Relaxed crystal structures

Na2Sc5S6 (R-3m), relaxed in r2SCAN+rVV10:
{"group": "R-3m", "cell": {"a": 3.69, "c": 65.544}, "sites": [["Sc", "3a", 0, 0, 0], ["Sc", "6c", 0, 0, 0.3789], ["Sc", "6c", 0, 0, 0.2419], ["S", "6c", 0, 0, 0.3106], ["S", "6c", 0, 0, 0.0684], ["S", "6c", 0, 0, 0.4468], ["Na", "6c", 0, 0, 0.141]]}

Cs2Sc5S6 (R-3m), relaxed in r2SCAN+rVV10:
{"group": "R-3m", "cell": {"a": 3.768, "c": 73.93}, "sites": [["Sc", "3a", 0, 0, 0], ["Sc", "6c", 0, 0, 0.3728], ["Sc", "6c", 0, 0, 0.2538], ["S", "6c", 0, 0, 0.3136], ["S", "6c", 0, 0, 0.0593], ["S", "6c", 0, 0, 0.4318], ["Cs", "6c", 0, 0, 0.1314]]}

Cs4Sc15S18 (R-3), no spin, relaxed in r2SCAN+rVV10:
{"group": "R-3", "cell": {"a": 6.427, "c": 74.642}, "sites": [["Sc", "3a", 0, 0, 0], ["Sc", "6c", 0, 0, 0.3333], ["Sc", "18f", 0.6668, -0.0001, 0.0397], ["Sc", "18f", 0.3335, 0.0002, 0.0804], ["S", "18f", 0.3333, 0, 0.0198], ["S", "6c", 0, 0, 0.0597], ["S", "6c", 0, 0, 0.2736], ["S", "6c", 0, 0, 0.3931], ["S", "18f", 0.6689, 0, 0.0989], ["Cs", "6c", 0, 0, 0.2007], ["Cs", "6c", 0, 0, 0.4655]]}

Cs2Sc6S9 (P-31m), relaxed in r2SCAN+rVV10:
{"group": "P-31m", "cell": {"a": 6.447, "c": 11.182}, "sites": [["Cs", "2c", "1/3", "2/3", 0], ["S", "6k", 0.3321, 0, 0.2379], ["Sc", "6k", 0.6669, 0, 0.3582], ["S", "1b", 0, 0, 0.5], ["S", "2d", "1/3", "2/3", 0.5]]}

CsSc6S9 (P-31m), no spin, relaxed in r2SCAN+rVV10:
{"group": "P-31m", "cell": {"a": 6.403, "c": 11.462}, "sites": [["Cs", "1a", 0, 0, 0], ["S", "6k", 0.334, 0, 0.2432], ["Sc", "6k", 0.6667, 0, 0.3565], ["S", "1b", 0, 0, 0.5], ["S", "2d", "1/3", "2/3", 0.5]]}

Cs3Sc8S12 (P2/m), relaxed in r2SCAN+rVV10:
{"group": "P2/m", "cell": {"a": 6.457, "b": 3.754, "c": 22.273, "beta": 89.71}, "sites": [["Cs", "1a", 0, 0, 0], ["Cs", "1e", 0.5, 0.5, 0], ["Cs", "1c", 0, 0, 0.5], ["S", "2m", 0.3324, 0, 0.1164], ["S", "2n", 0.8325, 0.5, 0.1164], ["Sc", "2m", 0.6657, 0, 0.1784], ["Sc", "2n", 0.1656, 0.5, 0.1782], ["S", "2m", -0.0022, 0, 0.248], ["S", "2n", 0.4974, 0.5, 0.2479], ["Sc", "2m", 0.3314, 0, 0.3195], ["Sc", "2n", 0.8273, 0.5, 0.32], ["S", "2m", 0.6622, 0, 0.3788], ["S", "2n", 0.1633, 0.5, 0.3783]]}

Cs2Sc6Se6S3 (P-31m), relaxed in r2SCAN+rVV10:
{"group": "P-31m", "cell": {"a": 6.598, "c": 11.52}, "sites": [["Cs", "2c", "1/3", "2/3", 0], ["Se", "6k", 0.3306, 0, 0.2375], ["Sc", "6k", 0.6659, 0, 0.3658], ["S", "1b", 0, 0, 0.5], ["S", "2d", "1/3", "2/3", 0.5]]}

Cs4Sc14S21 (C2/m), relaxed in r2SCAN+rVV10:
{"group": "C2/m", "cell": {"a": 6.426, "b": 25.921, "c": 11.318, "beta": 90.65}, "sites": [["Cs", "4g", 0, 0.1621, 0], ["Cs", "4g", 0, 0.4262, 0], ["S", "4i", 0.3298, 0, 0.2381], ["S", "8j", 0.3286, 0.1431, 0.2404], ["S", "8j", 0.3241, 0.2848, 0.2432], ["S", "8j", 0.3313, 0.4282, 0.2381], ["Sc", "4i", 0.6657, 0, 0.3568], ["Sc", "8j", 0.664, 0.1426, 0.3583], ["Sc", "8j", 0.6611, 0.2859, 0.3596], ["Sc", "8j", 0.6644, 0.429, 0.3578], ["S", "2c", 0, 0, 0.5], ["S", "4h", 0, 0.1423, 0.5], ["S", "4h", 0, 0.2861, 0.5], ["S", "4h", 0, 0.429, 0.5]]}

Cs2Sc6S9 (P-62m), no spin, relaxed in r2SCAN+rVV10:
{"group": "P-62m", "cell": {"a": 6.47, "c": 22.426}, "sites": [["Cs", "1a", 0, 0, 0], ["Cs", "1b", 0, 0, 0.5], ["Cs", "2d", "1/3", "2/3", 0.5], ["S", "6i", 0.3338, 0, 0.1239], ["Sc", "6i", 0.6666, 0, 0.1811], ["S", "2e", 0, 0, 0.2537], ["S", "4h", "1/3", "2/3", 0.2537], ["Sc", "6i", 0.3334, 0, 0.3231], ["S", "6i", 0.6667, 0, 0.3846]]}

Rb2Sc6S9 (P-31m), relaxed in r2SCAN:
{"group": "P-31m", "cell": {"a": 6.482, "c": 21.837}, "sites": [["Rb", "1a", 0, 0, 0], ["Rb", "2c", "1/3", "2/3", 0], ["Rb", "1b", 0, 0, 0.5], ["S", "6k", 0.3334, 0, 0.1105], ["Sc", "6k", 0.6667, 0, 0.1741], ["S", "2e", 0, 0, 0.2454], ["S", "4h", "1/3", "2/3", 0.2454], ["Sc", "6k", 0.3337, 0, 0.3203], ["S", "6k", 0.6669, 0, 0.379]]}

Rb4Sc15S21 (Cm), relaxed in r2SCAN:
{"group": "Cm", "cell": {"a": 6.473, "b": 11.213, "c": 24.885, "beta": 94.95}, "sites": [["Rb", "2a", 0, 0, 0], ["S", "2a", 0.3686, 0, 0.1058], ["S", "4b", 0.3688, 0.3334, 0.1058], ["Sc", "2a", 0.7187, 0, 0.1577], ["Sc", "4b", 0.7192, 0.3332, 0.1577], ["S", "2a", 0.0748, 0, 0.2236], ["S", "4b", 0.0748, 0.3333, 0.2236], ["Sc", "2a", 0.4293, 0, 0.2864], ["Sc", "4b", 0.4293, 0.3334, 0.2864], ["S", "2a", 0.7811, 0, 0.3425], ["S", "4b", 0.7811, 0.3333, 0.3425], ["Rb", "2a", 0.1469, 0, 0.4401], ["Rb", "4b", 0.1469, 0.3333, 0.4401], ["S", "2a", 0.5125, 0, 0.5375], ["S", "4b", 0.5125, 0.3333, 0.5375], ["Sc", "2a", 0.8647, 0, 0.5942], ["Sc", "4b", 0.8646, 0.3334, 0.5941], ["S", "2a", 0.2185, 0, 0.655], ["S", "4b", 0.2186, 0.3334, 0.655], ["Sc", "2a", 0.571, 0, 0.7136], ["Sc", "4b", 0.5721, 0.3331, 0.7136], ["S", "2a", 0.9255, 0, 0.7755], ["S", "4b", 0.9256, 0.3333, 0.7756], ["Sc", "2a", 0.2815, 0, 0.8411], ["Sc", "4b", 0.2806, 0.333, 0.8411], ["S", "2a", 0.6317, 0, 0.8926], ["S", "4b", 0.6311, 0.3335, 0.8925]]}

K2Sc6S9 (P-31m), relaxed in r2SCAN:
{"group": "P-31m", "cell": {"a": 6.468, "c": 21.13}, "sites": [["K", "1a", 0, 0, 0], ["K", "2c", "1/3", "2/3", 0], ["K", "1b", 0, 0, 0.5], ["S", "6k", 0.3334, 0, 0.1059], ["Sc", "6k", 0.6668, 0, 0.1719], ["S", "2e", 0, 0, 0.2456], ["S", "4h", "1/3", "2/3", 0.2456], ["Sc", "6k", 0.3338, 0, 0.3231], ["S", "6k", 0.6672, 0, 0.384]]}

Rb2Sc6Se6S3 (P-31m), relaxed in r2SCAN:
{"group": "P-31m", "cell": {"a": 6.641, "c": 22.517}, "sites": [["Rb", "1a", 0, 0, 0], ["Rb", "2c", "1/3", "2/3", 0], ["Rb", "1b", 0, 0, 0.5], ["Se", "6k", 0.3333, 0, 0.1112], ["Sc", "6k", 0.6666, 0, 0.1784], ["S", "2e", 0, 0, 0.2455], ["S", "4h", "1/3", "2/3", 0.2455], ["Sc", "6k", 0.3329, 0, 0.3166], ["Se", "6k", 0.6656, 0, 0.3798]]}

Rb4Sc15S21 (Cm), relaxed in r2SCAN+rVV10:
{"group": "Cm", "cell": {"a": 6.447, "b": 11.166, "c": 24.674, "beta": 94.98}, "sites": [["Rb", "2a", 0, 0, 0], ["S", "2a", 0.3683, 0, 0.1037], ["S", "4b", 0.3675, 0.333, 0.1037], ["Sc", "2a", 0.7182, 0, 0.1563], ["Sc", "4b", 0.7183, 0.3333, 0.1563], ["S", "2a", 0.0741, 0, 0.2226], ["S", "4b", 0.0741, 0.3333, 0.2225], ["Sc", "2a", 0.4287, 0, 0.2858], ["Sc", "4b", 0.4287, 0.3333, 0.2858], ["S", "2a", 0.7807, 0, 0.3424], ["S", "4b", 0.7807, 0.3333, 0.3424], ["Rb", "2a", 0.1465, 0, 0.4399], ["Rb", "4b", 0.1465, 0.3334, 0.4399], ["S", "2a", 0.5123, 0, 0.5373], ["S", "4b", 0.5122, 0.3333, 0.5373], ["Sc", "2a", 0.8647, 0, 0.5945], ["Sc", "4b", 0.8643, 0.3334, 0.5944], ["S", "2a", 0.2184, 0, 0.6557], ["S", "4b", 0.2186, 0.3334, 0.6557], ["Sc", "2a", 0.5708, 0, 0.7148], ["Sc", "4b", 0.5723, 0.3332, 0.7148], ["S", "2a", 0.9257, 0, 0.777], ["S", "4b", 0.9258, 0.3333, 0.7771], ["Sc", "2a", 0.2817, 0, 0.843], ["Sc", "4b", 0.281, 0.3331, 0.8429], ["S", "2a", 0.6316, 0, 0.8951], ["S", "4b", 0.632, 0.3332, 0.8951]]}

Rb3Sc8S12 (P2/m), no spin, relaxed in r2SCAN+rVV10:
{"group": "P2/m", "cell": {"a": 6.442, "b": 3.74, "c": 21.499, "beta": 89.77}, "sites": [["Rb", "1a", 0, 0, 0], ["Rb", "1e", 0.5, 0.5, 0], ["Rb", "1c", 0, 0, 0.5], ["S", "2m", 0.3327, 0, 0.1113], ["S", "2n", 0.8328, 0.5, 0.1113], ["Sc", "2m", 0.6659, 0, 0.1761], ["Sc", "2n", 0.1661, 0.5, 0.1759], ["S", "2m", -0.0014, 0, 0.2481], ["S", "2n", 0.498, 0.5, 0.248], ["Sc", "2m", 0.3325, 0, 0.3223], ["Sc", "2n", 0.8282, 0.5, 0.3227], ["S", "2m", 0.6634, 0, 0.3839], ["S", "2n", 0.164, 0.5, 0.3836]]}

Rb3Sc8S12 (P2/m), relaxed in r2SCAN+rVV10:
{"group": "P2/m", "cell": {"a": 6.442, "b": 3.74, "c": 21.496, "beta": 89.78}, "sites": [["Rb", "1a", 0, 0, 0], ["Rb", "1e", 0.5, 0.5, 0], ["Rb", "1c", 0, 0, 0.5], ["S", "2m", 0.3328, 0, 0.1113], ["S", "2n", 0.8328, 0.5, 0.1113], ["Sc", "2m", 0.666, 0, 0.1762], ["Sc", "2n", 0.166, 0.5, 0.1759], ["S", "2m", -0.0012, 0, 0.2481], ["S", "2n", 0.498, 0.5, 0.248], ["Sc", "2m", 0.3326, 0, 0.3223], ["Sc", "2n", 0.8283, 0.5, 0.3227], ["S", "2m", 0.6636, 0, 0.3839], ["S", "2n", 0.1641, 0.5, 0.3836]]}

Rb3Sc8S12 (C2/m), relaxed in r2SCAN+rVV10:
{"group": "C2/m", "cell": {"a": 6.473, "b": 11.211, "c": 13.704, "beta": 99.06}, "sites": [["Sc", "4g", 0, 0.3334, 0], ["S", "4i", 0.3722, 0, 0.109], ["S", "8j", 0.3684, 0.3321, 0.109], ["Sc", "4i", 0.7418, 0, 0.2192], ["Sc", "8j", 0.7387, 0.3344, 0.2193], ["S", "4i", 0.1079, 0, 0.3241], ["S", "8j", 0.1076, 0.3334, 0.3226], ["Rb", "2d", 0, 0.5, 0.5], ["Rb", "4h", 0, 0.1674, 0.5]]}

Rb3Sc8S12 (P-3m1), relaxed in r2SCAN+rVV10:
{"group": "P-3m1", "cell": {"a": 7.446, "c": 10.742}, "sites": [["Rb", "3e", 0.5, 0, 0], ["S", "2d", "2/3", "1/3", 0.2272], ["S", "6i", 0.1663, 0.8337, 0.2269], ["Sc", "2d", "1/3", "2/3", 0.3525], ["Sc", "6i", 0.8343, 0.1657, 0.3541], ["S", "1b", 0, 0, 0.5], ["S", "3f", 0.5, 0, 0.5]]}
